Relaxed surfaces of ZrC2Be2 (P-3m1)

Miller indices refer to the conventional cell with roughly a = 3.2 Å, c = 5.3 Å. A slab's termination, or an adsorbate's site, needn't be the most stable one. Unless it was free, the lattice is the bulk crystal's, which may come from another functional.

A (01-11) slab (12 Be, 12 C and 6 Zr atoms), relaxed in r2SCAN+rVV10:
30
Lattice="3.2083 0 0 -1.6041 5.9533 0 0 0 28.6997" pbc="T T F"
Be 1.604 3.355 7.8
C 0 4.247 8.064
Zr 1.604 5.9 8.218
C 1.604 1.653 8.393
Be 0 2.562 8.903
Be 0 4.611 9.968
C 1.604 5.561 10.462
Zr 1.604 1.312 10.66
C 0 2.975 10.841
Be 1.604 3.926 11.372
Be 1.604 5.921 12.42
C 1.604 0.904 12.957
Zr 0 2.592 13.124
C 1.604 4.282 13.277
Be 0 5.224 13.823
Be 1.604 1.26 14.877
C 0 2.202 15.422
Zr 1.604 3.892 15.575
C 0 5.579 15.743
Be 0 0.563 16.28
Be 0 2.558 17.327
C 1.604 3.508 17.859
Zr 0 5.172 18.04
C 0 0.923 18.237
Be 1.604 1.873 18.732
Be 1.604 3.922 19.796
C 0 4.83 20.307
Zr 0 0.583 20.481
C 1.604 2.237 20.636
Be 0 3.128 20.899
